Relaxed surfaces of NaSbSe2 (Fd-3m)

Miller indices refer to the conventional cell with roughly a = 11.8 Å. A slab's termination, or an adsorbate's site, needn't be the most stable one. Unless it was free, the lattice is the bulk crystal's, which may come from another functional.

A (100) slab (8 Na, 8 Sb and 16 Se atoms), relaxed in r2SCAN:
32
Lattice="8.3471 0 0 0 8.3471 0 0 0 23.7795" pbc="T T F"
Se 6.26 1.936 7.347
Se 6.26 6.411 7.347
Na 4.223 4.174 7.391
Na 8.298 4.174 7.391
Sb 4.326 0 7.503
Sb 8.195 0 7.503
Se 2.087 2.134 7.519
Se 2.087 6.213 7.519
Se 4.21 0 10.1
Se 8.31 0 10.1
Sb 2.087 2.24 10.128
Sb 2.087 6.108 10.128
Na 6.26 2.129 10.29
Se 0.121 4.174 10.303
Se 4.053 4.174 10.303
Na 6.26 6.218 10.29
Na 0.042 0 13.49
Na 4.131 0 13.49
Se 2.087 2.208 13.477
Se 2.087 6.14 13.477
Se 6.26 2.05 13.679
Sb 0.153 4.174 13.651
Sb 4.021 4.174 13.651
Se 6.26 6.297 13.679
Sb 6.26 1.934 16.276
Se 0.047 4.174 16.26
Se 4.126 4.174 16.26
Sb 6.26 6.413 16.276
Se 4.324 0 16.433
Se 8.197 0 16.433
Na 2.087 2.038 16.389
Na 2.087 6.309 16.389

A (210) slab (16 Na, 16 Sb and 32 Se atoms), relaxed in r2SCAN:
64
Lattice="11.8046 0 0 -5.9023 13.198 0 0 0 24.2009" pbc="T T F"
Se 5.981 6.6 7.364
Se 2.868 0.118 7.545
Na -0.044 0.179 7.487
Se 0.355 6.495 7.625
Se 2.837 13.156 7.576
Na 3.194 6.622 7.714
Sb 8.473 6.759 7.671
Sb 0.089 13.147 7.712
Se 5.85 2.364 8.609
Sb 0.252 8.975 8.743
Se -3.027 9.138 8.68
Na 5.85 9.168 8.721
Sb 3.031 2.316 8.796
Na 8.826 2.641 8.778
Se 2.891 9.344 8.77
Se 0.011 2.731 8.944
Se 8.76 5.431 9.944
Sb 3.042 11.883 9.919
Se 5.703 11.893 9.946
Sb 0.232 5.313 9.998
Na 5.85 5.306 9.993
Na -3.071 11.862 10.044
Se -0.097 11.872 9.95
Se 2.899 5.319 10.38
Se 0.011 8.104 11.193
Sb -0.193 1.422 11.347
Se 3.034 1.426 11.296
Na 5.988 1.258 11.402
Se 8.994 1.37 11.387
Sb -3.082 7.979 11.378
Na 2.964 7.99 11.433
Se 5.986 8.039 11.446
Se 0.084 3.839 12.755
Sb 2.821 3.9 12.823
Na 8.866 3.888 12.767
Se 3.092 10.508 12.814
Na 0.085 10.62 12.799
Se -2.869 10.452 12.905
Sb 5.709 10.456 12.854
Se 5.913 3.774 13.008
Se 8.801 6.559 13.821
Na 2.831 0.016 14.157
Na -0.052 6.572 14.208
Sb 6.134 6.565 14.203
Se 5.806 0.006 14.251
Se 2.857 6.448 14.257
Sb 3.042 13.193 14.282
Se 5.703 13.183 14.255
Se 5.913 9.147 15.257
Se 8.793 2.534 15.43
Na 2.924 9.237 15.423
Sb -2.871 9.562 15.404
Na -0.052 2.71 15.48
Se 2.876 2.74 15.52
Sb 6.154 2.903 15.458
Se -0.052 9.515 15.592
Sb 2.57 5.119 16.53
Na 9.096 5.256 16.487
Sb 0.089 11.93 16.489
Se 6.257 5.383 16.576
Se 2.837 11.92 16.625
Na 5.859 11.699 16.714
Se -3.035 11.761 16.656
Se 0.079 5.278 16.837
